Relaxed crystal structures

FeTiF7 (Imma), relaxed in r2SCAN+U:
{"group": "Imma", "cell": {"a": 7.297, "b": 10.837, "c": 6.61}, "sites": [["Ti", "4a", 0, 0, 0], ["Fe", "4c", 0.25, 0.25, 0.25], ["F", "4e", 0, 0.25, 0.3426], ["F", "8h", 0, 0.0401, 0.7376], ["F", "16j", 0.1843, 0.1242, 0.0536]]}

FeTiF7 (I4122), relaxed in r2SCAN+U:
{"group": "I4_122", "cell": {"a": 7.21, "c": 20.827}, "sites": [["Fe", "8c", 0, 0, 0.1147], ["Ti", "8d", 0.2865, 0.2865, 0], ["F", "8f", 0.9047, 0.25, 0.125], ["F", "16g", 0.1852, 0.0719, 0.0531], ["F", "16g", 0.1618, 0.4266, 0.0646], ["F", "16g", 0.49, 0.2883, 0.0457]]}

NiTiF6 (P-31c), relaxed in r2SCAN+U:
{"group": "P-31c", "cell": {"a": 4.935, "c": 9.075}, "sites": [["Ni", "2b", 0, 0, 0], ["Ti", "2c", "1/3", "2/3", 0.25], ["F", "12i", 0.3086, 0.3472, 0.1285]]}

NaTiF4 (P21/c), relaxed in r2SCAN+U:
{"group": "P2_1/c", "cell": {"a": 5.908, "b": 4.975, "c": 5.795, "beta": 110.47}, "sites": [["Ti", "2a", 0, 0, 0], ["Na", "2d", 0.5, 0, 0.5], ["F", "4e", 0.8807, 0.292, 0.1759], ["F", "4e", 0.3104, 0.1592, 0.1079]]}

MnTiF5 (C2/c), relaxed in r2SCAN+U:
{"group": "C2/c", "cell": {"a": 7.546, "b": 7.717, "c": 7.452, "beta": 119.34}, "sites": [["Ti", "4a", 0, 0, 0], ["Mn", "4b", 0, 0.5, 0], ["F", "4e", 0, 0.0776, 0.25], ["F", "8f", 0.3061, 0.9775, 0.1567], ["F", "8f", 0.0201, 0.2428, 0.9551]]}

CrTiF7 (Imma), relaxed in r2SCAN+U:
{"group": "Imma", "cell": {"a": 7.193, "b": 10.752, "c": 6.569}, "sites": [["Ti", "4a", 0, 0, 0], ["Cr", "4c", 0.25, 0.25, 0.25], ["F", "4e", 0, 0.25, 0.3467], ["F", "8h", 0, 0.0404, 0.7362], ["F", "16j", 0.1865, 0.1255, 0.0539]]}
